Relaxed structures: amorphous SiO2/HfO2 with an oxide layer of 75% Be and 25% Zr

Each slab has the added oxide between SiO2 below and HfO2 above. Learned potentials melted, quenched and relaxed it. DFT then relaxed only its middle, for up to 12 steps.

A slab (Be6Hf24O106Si24Zr2), relaxed in r2SCAN:
162
Lattice="10.5 0 0 0 10.5 0 0 0 28" pbc="T T F"
O 7.487 4.775 5.172
O 4.785 4.361 5.281
O 6.222 2.207 5.444
O 2.153 3.563 5.641
O 9.976 4.324 5.605
O 9.567 6.902 5.637
Si 6.265 3.812 5.73
O 0.274 1.742 5.931
Si 8.825 5.439 5.934
O 1.538 8.068 5.857
O 9.984 9.557 6.026
O 6.051 10.086 6.004
O 8.296 1.01 6.097
Si 0.625 3.317 6.175
Si 3.409 4.463 6.164
O 2.889 5.972 6.185
O 4.306 8.141 6.261
Si 6.728 1.001 6.427
Si 10.488 8.053 6.375
Si 9.77 0.587 6.518
Si 2.859 7.511 6.625
Si 5.507 8.925 7.007
O 6.395 3.799 7.35
O 8.242 5.737 7.421
O 6.797 7.999 7.445
O 0.604 3.731 7.729
O 3.838 4.085 7.698
O 0.049 7.833 8.026
O 9.853 0.628 8.125
O 6.477 1.127 8.055
Si 7.15 6.618 8.238
O 2.609 7.785 8.209
O 4.895 9.647 8.325
Si 5.287 4.387 8.36
O 5.663 5.964 8.426
Si 1.292 8.34 8.945
O 1.415 9.956 9.107
Si 5.927 0.06 9.204
Si 0.313 0.6 9.411
Si 0.674 3.669 9.37
O 0.924 2.083 9.718
O 5.418 3.523 9.679
O 7.763 7.033 9.65
O 1.939 4.538 9.959
O 7.031 9.607 9.954
O 9.805 4.19 10.181
O 5.094 0.822 10.342
O 1.103 7.694 10.397
O 9.993 0.178 10.741
Si 7.377 8.188 10.74
Si 5.634 3.999 11.184
O 7.205 4.472 11.309
Si 8.76 3.911 11.426
Si 2.672 4.727 11.429
O 4.354 5.072 11.375
O 8.679 2.302 11.549
O 6.057 7.652 11.531
O 8.627 8.254 11.719
Si 4.691 1.231 11.838
Si 1.819 7.657 11.829
Si 9.594 1.059 12.031
O 3.22 8.398 11.978
O 5.31 2.744 12.123
O 3.149 1.087 12.172
O 2.196 6.102 12.151
O 2.285 3.505 12.33
Be 2.009 2.045 12.41
O 0.48 1.531 12.79
Zr 4.663 7.226 12.813
Be 9.594 8.103 12.793
O 5.561 0.335 12.924
O 9.336 4.465 12.877
O 0.683 8.153 12.915
O 8.711 0.254 13.115
O 4.996 5.566 14.006
O 5.447 8.304 14.309
Be 0.424 1.506 14.377
O 7.348 3.591 14.368
Si 8.889 4.018 14.392
O 9.19 8.091 14.359
Si 5.406 0.67 14.474
O 2.805 7.628 14.622
O 4.875 2.19 14.722
Hf 8.639 9.938 14.88
O 9.789 2.754 14.992
Hf 5.551 4.069 15.021
Hf 1.087 8.562 14.997
O 0.09 10.449 14.991
O 1.685 2.117 15.092
O 4.115 -0.001 15.251
O 6.787 0.431 15.343
O 9.058 5.245 15.494
Be 9.232 6.938 15.548
Hf 4.205 8.482 15.766
Zr 3.266 1.779 16.223
O 0.225 7.278 16.182
O 3.79 3.853 16.274
O 8.167 7.269 16.649
O 2.252 9.248 16.617
Hf 0.455 3.091 16.746
O 6.335 4.377 16.912
O 1.218 4.881 16.915
O 8.568 9.92 16.983
O 5.58 9.221 17.146
O 4.415 6.909 17.259
Be 0.562 6.303 17.44
Hf 6.806 0.303 17.52
O 5.046 1.573 17.532
Hf 3.163 5.319 17.487
Hf 8.131 5.389 17.583
O 1.903 2.139 17.686
O 9.389 3.498 17.948
O 1.902 6.81 18.216
O 9.786 6.347 18.389
Hf 8.814 8.25 18.411
Hf 5.655 3.199 18.528
Hf 1.933 8.72 18.546
O 7.342 1.861 18.655
Hf 5.519 7.987 18.698
O 7.149 6.841 18.793
O 3.966 4.395 19.01
O 0.068 9.265 19.001
Be 8.428 2.952 19.102
O 3.757 9.223 19.133
O 7.118 9.441 19.089
O 7.326 4.243 19.185
O 1.922 3.01 20.74
O 5.424 3.007 20.739
O 8.919 3.009 20.738
O 1.926 8.26 20.744
O 5.42 8.258 20.738
O 8.921 8.258 20.741
O 1.922 0.288 20.936
O 5.42 0.286 20.937
O 8.921 0.285 20.935
O 1.922 5.538 20.935
O 5.422 5.535 20.933
O 8.922 5.537 20.935
Hf 0.171 4.425 21.222
Hf 3.672 4.423 21.221
Hf 7.171 4.423 21.221
Hf 0.171 9.675 21.225
Hf 3.671 9.673 21.226
Hf 7.169 9.674 21.223
Hf 1.921 1.761 22.325
Hf 5.421 1.761 22.325
Hf 8.92 1.761 22.322
Hf 1.923 7.009 22.327
Hf 5.422 7.01 22.323
Hf 8.922 7.01 22.326
O 0.171 0.616 22.75
O 7.172 0.615 22.747
O 0.168 3.057 22.696
O 3.673 3.056 22.697
O 7.171 3.057 22.699
O 0.173 5.864 22.749
O 3.673 5.862 22.748
O 7.172 5.864 22.747
O 0.171 8.306 22.701
O 3.675 8.305 22.703
O 7.169 8.307 22.697
O 3.67 0.614 22.752

A slab (Be6Hf24O106Si24Zr2), relaxed in r2SCAN:
162
Lattice="10.5 0 0 0 10.5 0 0 0 28" pbc="T T F"
O 8.751 1.072 5.242
O 0.899 1.515 5.359
O 9.747 3.645 5.45
O 7.981 8.925 5.52
O 6.188 0.344 5.72
O 9.071 6.394 5.726
O 3.649 1.097 5.774
Si 9.928 2.061 5.83
Si 7.746 10.481 5.959
O 7.373 4.471 6.098
Si 8.949 4.845 6.231
Si 2.13 1.106 6.357
Si 8.864 7.868 6.401
O 10.311 8.581 6.48
Si 5.07 1.144 6.572
O 5.533 2.681 6.738
O 1.906 10.106 6.934
Si 6.373 3.944 7.249
O 9.815 1.931 7.459
O 2.064 2.247 7.491
O 8.029 0.079 7.565
O 5.334 5.141 7.59
Si 0.784 9.171 7.617
O 9.45 4.824 7.788
O 8.181 7.773 7.886
O 4.922 0.519 8.072
O 1.421 7.861 8.303
Si 9.256 0.728 8.398
O 7.304 3.575 8.543
O 10.433 10.126 8.629
O 3.167 4.187 8.739
Si 4.35 5.271 8.858
O 3.718 6.763 8.938
Si 2.384 2.801 8.954
Si 8.569 4.503 9.091
Si 2.651 7.859 9.42
Si 4.105 0.32 9.488
Si 7.868 7.413 9.452
O 3.357 9.346 9.541
O 1.034 3.215 9.623
O 3.042 1.536 9.697
O 8.563 5.989 9.737
O 8.923 1.194 9.882
O 6.433 6.998 10.156
O 9.193 3.697 10.299
O 4.936 4.974 10.341
O 8.383 8.689 10.283
O 5.061 0.611 10.769
O 2.038 7.343 10.847
Si 0.183 3.639 10.874
Si 6.059 5.76 11.192
Si 9.389 1.281 11.439
O 0.624 5.095 11.37
O 7.057 4.534 11.606
O 0.122 2.32 11.827
Si 0.903 6.646 11.773
O 10.123 7.605 11.779
Si 9.048 8.813 11.764
O 9.741 10.278 11.911
O 8.15 1.95 12.184
Si 4.827 1.12 12.311
O 5.828 2.4 12.633
Si 7.221 3.211 12.565
O 5.641 6.418 12.611
O 3.459 1.843 12.841
O 7.976 8.604 12.939
O 4.732 10.21 13.129
O 1.281 6.441 13.329
O 3.59 7.532 13.783
O 8.005 3.887 13.867
Si 5.047 6.897 14.026
Be 9.422 3.139 14.341
Be 8.853 5.181 14.33
O 10.254 4.479 14.445
Be 1.055 5.284 14.388
Be 2.177 7.231 14.385
Si 3.569 2.07 14.477
Zr 3.735 9.511 14.707
O 9.444 1.746 14.824
O 3.221 3.582 14.781
O 5.701 8.206 14.758
Zr 7.765 8.538 14.912
O 1.831 8.675 14.937
O 2.545 0.916 15.107
O 5.013 1.472 15.075
O 8.625 6.52 15.07
O 5.058 5.722 15.158
O 9.546 9.34 15.285
O 2.149 5.855 15.415
Be 3.618 4.873 15.468
Be 0.528 8.931 15.766
O 7.251 10.244 16.056
Hf 9.21 0.667 16.346
O 3.996 9.978 16.722
Hf 5.72 0.974 16.915
O 0.398 7.633 16.944
O 0.612 10.13 16.855
O 7.345 7.661 17.011
O 0.448 2.094 17.124
O 7.487 2.051 17.088
O 3.829 4.87 17.073
Hf 9.103 6.38 17.097
Hf 2.18 0.935 17.21
O 3.907 2.096 17.235
O 3.872 7.348 17.189
Hf 5.603 6.089 17.34
O 7.629 5.032 17.369
O 0.089 5.07 17.49
Hf 2.059 6.099 17.483
O 5.773 9.932 18.446
O 9.07 9.94 18.367
Hf 3.986 8.832 18.5
Hf 0.484 3.387 18.6
Hf 7.307 3.376 18.567
Hf 3.903 3.483 18.641
Hf 0.416 8.928 18.574
O 5.609 4.63 18.723
Hf 7.431 8.839 18.677
O 2.255 9.913 18.663
O 2.163 4.592 18.83
O 2.146 2.113 19.019
O 5.688 2.132 18.974
O 2.039 7.448 19.011
O 5.688 7.399 18.992
O 9.153 7.404 18.957
O 9.143 2.788 19.116
O 0.402 0.422 20.624
O 3.903 0.418 20.622
O 7.407 0.416 20.623
O 0.41 5.673 20.63
O 3.902 5.666 20.627
O 7.403 5.667 20.625
O 3.905 2.943 20.819
O 7.407 2.943 20.818
O 0.405 2.95 20.816
O 0.407 8.199 20.818
O 3.905 8.192 20.821
O 7.406 8.193 20.819
Hf 2.153 1.832 21.105
Hf 5.654 1.83 21.106
Hf 9.157 1.831 21.108
Hf 2.155 7.08 21.113
Hf 5.655 7.079 21.11
Hf 9.157 7.082 21.109
Hf 0.406 4.416 22.21
Hf 3.904 4.415 22.21
Hf 7.406 4.415 22.208
Hf 0.406 9.669 22.208
Hf 3.906 9.666 22.207
Hf 7.407 9.666 22.208
O 2.154 0.461 22.577
O 5.655 0.459 22.579
O 9.153 0.459 22.583
O 2.153 3.267 22.634
O 5.656 3.267 22.633
O 9.157 3.267 22.636
O 2.155 5.71 22.589
O 5.653 5.708 22.582
O 9.152 5.708 22.58
O 2.155 8.52 22.637
O 5.656 8.518 22.633
O 9.157 8.518 22.636

A slab (Be6Hf24O106Si24Zr2), relaxed in r2SCAN:
162
Lattice="10.5 0 0 0 10.5 0 0 0 29" pbc="T T F"
O 8.5 3.417 5.343
O 6.526 1.433 5.862
Si 7.221 2.867 6.263
O 3.839 0.305 6.431
O 5.876 3.805 6.476
Si 9.366 3.855 6.733
Si 5.399 0.698 6.828
O 9.153 5.465 6.885
O 0.466 3.497 6.953
O 6.089 9.77 7.096
O 1.533 9.385 7.282
Si 2.679 0.043 7.579
O 8.234 2.994 7.615
O 3.312 3.668 7.576
O 7.688 7.738 7.673
O 1.906 1.447 7.811
Si 4.943 3.433 7.786
Si 1.785 3.06 7.878
O 5.182 1.82 8.018
Si 8.811 6.591 8.006
O 10.291 7.312 8.198
Si 6.584 8.789 8.263
Si 1.046 8.331 8.461
O 2.461 7.602 8.905
O 5.242 8.067 8.886
O 3.459 9.999 8.925
O 5.672 4.279 8.966
O 8.081 5.749 9.203
O 7.314 9.8 9.312
O 1.367 3.552 9.374
Si 3.756 8.474 9.457
O 0.505 9.265 9.675
Si 7.091 4.313 9.796
O 7.333 2.412 9.935
Si 7.096 0.816 10.181
O 5.623 0.499 10.819
Si 0.922 3.401 10.921
O 10.383 2.134 11.056
O 8.954 8.446 11.13
O 3.949 8.774 11.052
Si 0.032 8.787 11.151
O 6.842 4.702 11.296
O 0.173 4.793 11.281
O 8.245 0.399 11.43
O 0.672 7.402 11.709
O 6.478 8.716 11.71
Si 5.172 9.665 11.672
O 2.211 3.153 11.846
O 0.214 10.137 12.031
Si 9.821 1.004 12.069
Si 7.943 9.231 12.085
Si 10.482 6.026 12.319
Be 5.894 4.61 12.475
O 4.707 3.74 12.643
O 8.899 6.253 12.631
Si 3.291 3.195 13.074
O 4.961 10.162 13.178
O 9.582 1.446 13.539
O 4.179 7.068 13.632
O 8.195 9.377 13.621
O 3.361 1.677 13.664
O 8.209 3.966 13.715
O 0.725 5.667 13.692
Si 8.037 5.554 13.827
O 6.35 5.691 13.766
Be 3.349 8.108 14.238
O 2.755 9.655 14.154
Si 3.973 0.343 14.258
O 2.685 4.077 14.274
Si 5.249 6.592 14.737
Si 1.267 4.612 14.81
O 0.232 8.447 14.942
Be 7.849 10.123 14.888
Zr 8.887 2.699 15.051
O 0.239 3.453 15.164
O 8.539 6.259 15.181
O 7.429 1.073 15.257
Si 1.621 9.156 15.337
O 5.953 7.867 15.374
O 2.633 7.871 15.604
O 4.733 0.487 15.688
O 4.456 5.809 15.996
Be 6.145 1.078 16.099
O 1.578 5.497 16.134
Zr 9.375 7.739 16.193
O 8.006 9.278 16.225
O 1.341 10.409 16.232
Be 2.866 6.464 16.288
O 8.128 3.755 16.514
Be 6.664 8.212 16.669
O 7.274 6.962 17.526
O 6.33 1.206 17.665
O 9.959 6.457 17.721
O 9.836 1.094 17.888
O 2.877 6.523 17.896
O 9.918 9.024 17.922
O 6.199 9.147 17.931
O 2.913 1.19 18.031
O 2.909 3.953 17.981
Hf 8.234 5.049 18.002
O 2.946 9.209 18.036
O 10.062 3.976 18.128
O 6.282 4.241 18.095
Hf 4.523 5.162 18.108
Hf 1.196 0.023 18.249
Hf 8.176 10.456 18.169
Hf 4.571 0.002 18.312
Hf 1.188 5.185 18.255
Hf 6.383 2.668 19.446
O 4.853 6.694 19.396
Hf 9.859 2.52 19.476
Hf 2.896 2.59 19.511
Hf 9.936 7.732 19.527
Hf 6.586 7.762 19.455
Hf 2.958 7.864 19.474
O 8.034 1.421 19.6
O 4.742 1.446 19.72
O 1.101 1.465 19.718
O 1.16 6.659 19.687
O 8.145 3.925 19.844
O 8.247 6.616 19.791
O 8.162 9.238 19.829
O 4.594 3.973 19.924
O 1.161 9.2 19.906
O 1.262 3.973 19.965
O 4.638 9.225 19.956
O 2.92 2.821 21.592
O 6.416 2.825 21.595
O 9.922 2.829 21.591
O 2.921 8.073 21.583
O 6.421 8.076 21.588
O 9.921 8.078 21.591
O 2.922 0.099 21.786
O 6.423 0.104 21.78
O 9.922 0.104 21.778
O 2.921 5.347 21.779
O 6.422 5.351 21.782
O 9.92 5.355 21.789
Hf 1.168 4.236 22.074
Hf 4.671 4.232 22.073
Hf 8.172 4.239 22.076
Hf 1.171 9.487 22.07
Hf 4.673 9.486 22.07
Hf 8.172 9.487 22.07
Hf 2.922 1.57 23.176
Hf 6.422 1.569 23.176
Hf 9.923 1.571 23.172
Hf 2.922 6.82 23.167
Hf 6.422 6.823 23.171
Hf 9.922 6.825 23.177
O 1.168 2.863 23.548
O 8.174 2.863 23.546
O 1.174 8.115 23.543
O 4.671 8.115 23.541
O 8.171 8.117 23.544
O 1.17 0.421 23.599
O 4.675 0.423 23.597
O 8.173 0.422 23.598
O 4.667 2.865 23.552
O 1.174 5.674 23.6
O 4.671 5.674 23.593
O 8.169 5.675 23.605

A slab (Be6Hf24O106Si24Zr2), relaxed in r2SCAN:
162
Lattice="10.5 0 0 0 10.5 0 0 0 28" pbc="T T F"
O 1.021 2.878 5.315
O 8.848 3.365 5.294
O 9.662 0.844 5.445
O 8.934 8.699 5.442
O 3.728 3.622 5.48
O 1.872 5.429 5.501
O 8.555 5.945 5.524
O 5.6 1.878 5.783
Si 10.038 2.383 5.834
O 6.349 4.383 5.776
Si 2.183 3.877 5.91
Si 7.954 4.515 6.041
O 3.03 7.819 6.129
Si 5.149 3.364 6.228
Si 9.135 7.288 6.243
Si 8.817 10.15 6.177
O 4.617 9.996 6.297
O 7.244 10.468 6.293
O 0.26 7.228 6.421
Si 1.817 6.752 6.456
Si 5.798 0.552 6.673
Si 4.233 8.568 6.963
O 5.679 7.827 7.158
O 10.024 2.492 7.462
O 2.139 3.711 7.531
O 8.223 7.359 7.602
O 8.171 4.303 7.656
O 9.385 9.998 7.678
O 4.959 3.397 7.856
O 2.187 6.271 7.968
O 5.723 0.973 8.255
Si 6.803 7.678 8.327
Si 9.48 3.697 8.404
O 0.044 4.913 8.507
O 3.749 8.803 8.477
O 1.15 9.013 8.475
Si 1.66 4.864 8.563
Si 5.386 2.336 9.031
O 6.397 6.238 9.012
Si 10.202 9.527 8.959
Si 2.466 8.803 9.425
O 6.897 8.829 9.441
O 6.75 2.692 9.846
O 9.2 3.269 9.892
O 2.423 4.876 10.017
O 9.386 8.468 9.957
O 10.328 0.279 10.073
O 4.255 2.156 10.176
O 2.237 7.465 10.294
O 2.654 10.004 10.46
Si 6.185 6.084 10.603
Si 7.903 8.44 10.697
Si 3.039 6.183 10.824
O 4.619 6.474 10.81
O 7.416 6.957 11.196
Si 6.851 3.171 11.393
Si 9.721 3.576 11.378
O 6.33 4.679 11.361
Si 10.449 0.799 11.613
O 0.3 2.401 11.644
O 10.257 5.03 11.684
Si 4.302 2.121 11.819
O 7.646 9.29 11.989
Si 2.617 10.065 12.086
O 8.308 3.162 12.189
O 5.905 2.184 12.265
O 3.688 0.756 12.419
O 3.635 3.424 12.393
O 2.67 6 12.42
O 1.126 0.117 12.457
O 9.151 0.662 12.617
O 2.738 8.665 12.782
Be 2.776 4.476 12.89
Be 8.092 10.1 13.114
Zr 0.469 5.883 13.408
Be 2.995 7.412 13.61
O 1.498 4.237 13.706
Be 1.341 2.777 14.152
Zr 8.63 1.876 14.325
O 9.316 5.761 14.313
O 4.355 7.506 14.377
O 10.396 2.423 14.48
O 7.731 10.467 14.615
O 1.759 6.904 14.697
O 2.546 2.322 14.968
O 7.677 3.545 14.97
O 4.113 10.274 14.98
Be 8.569 4.795 15.141
Be 3.51 1.172 15.311
Si 4.448 8.736 15.346
O 5.85 8.537 16.294
O 8.599 1.526 16.551
O 0.76 4.847 16.578
O 3.341 8.463 16.636
O 6.089 1.545 16.658
O 3.235 4.949 16.685
O 6.035 5.05 16.742
O 8.526 5.133 16.692
Hf 1.877 6.611 16.728
O 8.377 8.432 16.738
O 0.783 8.553 16.726
Hf 7.287 10.287 16.716
O 0.846 1.33 16.809
O 3.365 1.298 16.902
Hf 2.012 3.167 16.932
Hf 7.136 3.28 17.003
Hf 7.19 6.76 17.077
Hf 1.867 10.169 17.239
Hf 9.861 1.461 18.202
Hf 9.927 4.93 18.192
Hf 4.542 5.008 18.192
Hf 9.83 8.452 18.186
Hf 4.761 1.456 18.285
O 0.45 6.681 18.3
Hf 4.588 8.484 18.304
O 5.782 10.147 18.294
O 0.497 3.195 18.426
O 5.707 3.261 18.488
O 5.76 6.846 18.46
O 8.443 10.291 18.521
O 3.202 3.222 18.637
O 8.448 3.222 18.601
O 3.194 6.746 18.61
O 8.427 6.712 18.68
O 0.462 10.178 18.651
O 3.214 10.098 18.756
O 4.336 1.467 20.346
O 9.583 1.464 20.327
O 4.334 4.966 20.345
O 9.583 4.959 20.33
O 4.336 8.461 20.345
O 9.584 8.465 20.328
O 1.808 1.463 20.533
O 7.054 1.46 20.53
O 1.809 4.96 20.536
O 7.054 4.962 20.524
O 1.81 8.465 20.535
O 7.055 8.46 20.521
Hf 2.926 3.211 20.832
Hf 8.172 3.212 20.808
Hf 2.926 6.713 20.829
Hf 8.174 6.711 20.808
Hf 2.924 10.214 20.828
Hf 8.172 10.211 20.807
Hf 0.331 1.461 21.916
Hf 5.59 1.459 21.928
Hf 0.335 4.958 21.918
Hf 5.591 4.961 21.925
Hf 0.335 8.462 21.916
Hf 5.592 8.459 21.923
O 4.296 3.215 22.305
O 6.739 3.212 22.341
O 9.541 3.211 22.283
O 1.481 6.711 22.345
O 4.295 6.713 22.305
O 6.74 6.711 22.339
O 9.542 6.712 22.283
O 1.48 10.212 22.349
O 4.295 10.214 22.3
O 6.739 10.205 22.342
O 9.539 10.217 22.282
O 1.483 3.209 22.353

A slab (Be6Hf24O106Si24Zr2), relaxed in r2SCAN:
162
Lattice="10.5 0 0 0 10.5 0 0 0 28" pbc="T T F"
O 0.058 4.29 5.199
O 0.013 8.662 5.191
O 9.067 2.102 5.308
O 8.322 10.027 5.27
O 1.52 6.485 5.442
O 8.272 7.332 5.465
O 2.578 8.879 5.531
O 6.614 1.457 5.589
O 2.605 4.09 5.564
O 8.034 4.657 5.661
Si 9.034 8.709 5.841
Si 8.101 0.973 5.944
Si 9.26 3.594 5.868
Si 1.323 4.971 5.939
Si 1.286 8.006 5.919
O 4.25 2.17 6.048
O 4.821 10.1 5.954
O 4.728 7.453 6.085
Si 5.319 1.043 6.444
O 4.949 4.838 6.387
Si 3.943 8.838 6.381
Si 3.852 3.66 6.476
Si 8.076 6.075 6.468
Si 5.199 6.271 7.091
O 6.773 6.34 7.352
O 9.481 3.463 7.485
O 9.29 6.03 7.55
O 1.049 8.034 7.532
O 9.126 8.83 7.465
O 8.233 0.871 7.567
O 1.112 4.947 7.567
O 5.707 0.946 8.034
O 3.523 3.583 8.037
O 3.565 8.89 7.96
Si 10.117 4.784 8.189
O 4.507 6.543 8.538
Si 10.39 8.672 8.468
Si 7.152 0.854 8.786
O 1.491 1.993 8.813
Si 3.786 7.859 9.201
O 0.343 10.081 9.15
Si 2.727 2.962 9.288
O 7.471 2.348 9.52
O 10.065 7.615 9.646
O 9.55 4.449 9.714
O 7.351 10.202 9.841
Si 0.832 0.948 9.879
O 2.408 7.334 9.923
O 1.726 3.994 10.075
O 3.77 2.164 10.201
Si 8.085 3.626 10.293
O 4.637 8.557 10.393
O 10.164 1.813 10.586
O 6.97 4.762 10.576
Be 5.539 5.35 10.855
O 4.194 4.768 11.14
O 1.85 0.665 11.167
Si 9.691 7.679 11.223
Be 3.295 1.27 11.279
Si 7.718 10.07 11.435
Zr 0.376 3.735 11.507
O 6.04 6.709 11.515
Si 2.078 7.077 11.478
O 8.958 9.05 11.537
O 8.758 3.398 11.749
O 8.909 6.39 11.696
Be 7.473 5.793 11.878
Si 5.284 8.12 11.85
O 1.813 5.554 12.04
O 0.687 7.767 11.983
Be 9.198 1.869 12.071
O 6.398 9.365 12.06
O 8.073 0.877 12.221
Si 3.179 4.56 12.344
O 3.336 7.54 12.369
O 2.249 3.244 12.583
O 3.678 1.088 12.818
O 10.474 2.281 13.019
O 5.807 2.741 13.108
Hf 1.557 1.179 13.35
O 7.191 5.38 13.453
O 5.214 8.149 13.531
O 0.702 9.991 13.509
O 3.938 5.052 13.717
Si 4.883 1.603 13.799
O 9.309 7.768 14.219
Be 5.908 9.42 14.162
Hf 3.734 7.003 14.439
Hf 0.665 8.275 14.409
O 5.486 0.321 14.503
Hf 6.093 4.069 14.54
Zr 7.65 6.984 14.751
O 1.751 6.533 14.916
O 2.82 8.884 14.903
O 4.364 2.581 15.07
O 5.635 6.202 15.243
O 6.697 8.783 15.351
O 1.728 1.188 15.466
O 7.255 2.938 15.673
O 1.8 3.805 16.197
O 8.027 5.781 16.215
O 0.58 9.102 16.271
O 3.703 6.471 16.51
Hf 2.455 10.066 16.451
O 9.595 1.022 16.798
Hf 3.613 3.224 16.807
Si 5.25 6.049 16.841
Hf 1.84 5.852 16.932
O 5.265 4.434 16.995
O 0.057 6.552 17.074
Hf 0.792 2.161 17.191
O 4.228 9.296 17.205
Hf 8.061 2.31 17.331
O 8.317 8.537 17.306
Hf 6.377 9.129 17.276
O 9.841 3.588 17.351
O 2.971 1.644 17.723
O 5.962 7.163 17.718
Hf 9.764 9.726 17.712
Hf 9.094 5.548 17.821
O 6.971 0.532 17.921
O 1.184 0.06 18.171
O 7.602 4.087 18.334
O 2.727 4.496 18.331
O 2.41 7.523 18.416
Be 3.558 8.611 18.443
O 8.736 1.704 19.338
O 0.794 2.264 19.377
O 0.457 5.467 19.58
O 3.608 9.693 19.563
O 8.741 6.55 19.692
O 8.913 9.38 19.747
O 5.324 5.764 19.808
O 6.229 9.138 19.889
Hf 2.118 0.587 20.089
Hf 1.832 3.933 20.054
Hf 6.816 4.245 20.075
Hf 7.258 0.484 20.157
O 6.121 2.323 20.229
Hf 1.724 7.194 20.311
O 1.266 9.163 20.425
O 3.145 2.483 20.581
Hf 7.396 7.667 20.836
Hf 9.816 2.169 20.999
O 8.449 3.664 21.121
O 2.76 5.389 21.06
Hf 9.604 5.476 21.216
Hf 4.604 9.303 21.292
O 7.326 5.74 21.523
O 3.307 7.717 21.518
Hf 9.989 9.447 21.458
O 0.636 0.719 21.61
O 0.412 3.857 21.642
Hf 4.614 5.977 21.623
O 8.638 0.625 21.665
Hf 4.731 2.074 21.662
O 0.187 7.136 21.702
O 3.409 0.366 21.822
O 5.922 0.384 21.782
O 5.061 4.024 22.137
O 5.693 7.69 22.056
O 8.455 8.425 22.229

A slab (Be6Hf24O106Si24Zr2), relaxed in r2SCAN:
162
Lattice="10.5 0 0 0 10.5 0 0 0 28" pbc="T T F"
O 4.976 3.59 5.344
O 7.311 4.863 5.396
O 5.118 6.359 5.404
O 5.819 0.955 5.545
O 6.064 8.851 5.456
O 8.28 0.032 5.677
O 0.345 1.408 5.723
O 8.697 2.614 5.65
O 3.318 1.573 5.822
Si 5.746 4.946 5.86
Si 4.845 2.131 6.096
Si 5.002 7.804 6.134
O 3.46 8.271 6.059
Si 6.719 10.214 6.081
Si 9.296 1.217 6.226
Si 8.514 4.124 6.208
O 9.864 5.05 6.153
Si 1.825 1.175 6.4
O 1.703 10.051 6.406
O 1.164 7.209 6.611
Si 2.095 8.552 6.886
Si 0.31 5.913 7.185
O 5.679 4.941 7.493
O 5.481 2.404 7.606
O 1.847 2.175 7.688
O 7.958 3.794 7.704
O 5.318 7.782 7.734
O 6.62 9.999 7.718
O 9.252 0.925 7.856
O 1.253 4.799 7.918
Si 6.4 3.652 8.177
O 9.771 6.56 8.211
O 2.117 8.838 8.485
Si 1.799 3.466 8.667
Si 5.643 9.071 8.667
O 8.858 8.914 8.885
O 4.357 10.012 8.985
Si 8.964 0.06 9.207
O 3.174 4.235 9.262
Si 9.458 7.524 9.431
Si 2.988 9.566 9.602
O 6.503 3.228 9.75
O 7.651 0.704 9.892
O 0.981 3.084 9.998
O 5.985 8.432 10.114
O 10.199 0.014 10.248
O 2.262 0.233 10.367
O 4.748 6.09 10.425
O 0.352 7.316 10.389
Si 3.494 5.049 10.634
O 8.579 6.811 10.649
O 3.317 8.275 10.584
Si 7.338 2.136 10.694
Si 4.842 7.61 10.936
O 8.785 2.779 10.979
Be 1.867 7.629 11.12
Si 0.939 10.467 11.304
O 2.387 6.065 11.439
O 3.991 3.868 11.628
Si 9.887 6.498 11.583
Zr 0.041 2.932 11.842
O 10.403 5.044 11.95
O 1.223 8.992 11.959
O 6.623 1.747 12.078
O 0.773 1.123 12.358
O 4.979 7.874 12.491
O 1.788 3.663 13.049
O 10.226 7.16 13
Be 6.442 0.631 13.128
Si 3.402 3.668 13.105
O 6.954 9.473 13.216
O 4.83 0.025 13.389
Be 0.556 8.519 13.393
Hf 1.448 5.747 13.516
Si 5.402 8.976 13.617
O 9.571 3.017 13.745
O 3.607 5.091 13.924
O 4.243 2.632 14.012
O 1.818 7.71 14.142
O 10.088 9.485 14.207
Be 4.324 1.101 14.39
O 7.13 1.085 14.606
Hf 8.008 2.879 14.734
O 7.188 4.781 14.879
Zr 8.161 9.473 14.896
O 5.206 8.277 15.018
O 7.795 7.44 15.267
O 1.256 5.522 15.425
Hf 4.697 4.372 15.57
Be 0.088 10.012 15.662
O 4.142 0.671 15.826
Si 7.945 5.909 15.819
O 1.39 0.343 16.041
Hf 1.734 7.644 16.177
O 9.2 0.047 16.314
O 3.108 3.785 16.511
O 9.41 5.646 16.483
O 4.614 6.125 16.515
O 6.697 9.718 16.506
Si 2.906 0.063 16.635
O 5.513 2.86 16.595
O 0.147 8.65 16.606
O 8.144 2.688 16.711
Hf 6.005 7.813 16.924
O 3.065 8.974 16.85
Hf 6.564 1.113 17.121
O 0.466 2.615 17.078
Hf 1.2 4.483 17.247
O 7.096 5.968 17.231
Be 1.112 1.234 17.448
O 1.981 6.416 17.73
O 2.646 1.092 17.916
O 7.842 8.124 18.128
Hf 9.295 9.537 18.201
Hf 9.348 2.389 18.296
Hf 3.969 2.706 18.261
Hf 3.823 5.91 18.432
Hf 8.883 6.345 18.421
O 8.011 0.805 18.502
O 5.293 1.15 18.638
O 0.082 0.738 18.671
O 10.048 4.423 18.705
O 5.056 7.581 18.672
O 2.461 4.156 18.788
O 5.085 4.357 18.81
O 10.226 7.743 18.849
O 3.943 2.569 20.438
O 9.194 2.564 20.438
O 3.945 6.061 20.433
O 9.193 6.066 20.433
O 3.943 9.578 20.43
O 9.191 9.577 20.429
O 1.218 2.567 20.637
O 6.469 2.563 20.627
O 1.216 6.064 20.63
O 6.467 6.059 20.634
O 1.216 9.568 20.627
O 6.465 9.563 20.63
Hf 0.1 0.817 20.922
Hf 5.35 0.814 20.919
Hf 0.102 4.313 20.925
Hf 5.35 4.31 20.924
Hf 0.103 7.816 20.917
Hf 5.356 7.812 20.92
Hf 2.687 2.565 22.024
Hf 7.933 2.561 22.02
Hf 2.688 6.064 22.016
Hf 7.938 6.06 22.019
Hf 2.687 9.568 22.014
Hf 7.938 9.565 22.016
O 1.534 0.814 22.448
O 3.976 0.817 22.393
O 6.783 0.814 22.445
O 9.225 0.813 22.394
O 3.978 4.315 22.397
O 6.786 4.309 22.449
O 9.226 4.316 22.393
O 1.541 7.816 22.439
O 3.98 7.817 22.386
O 6.791 7.811 22.445
O 9.23 7.818 22.386
O 1.537 4.318 22.451
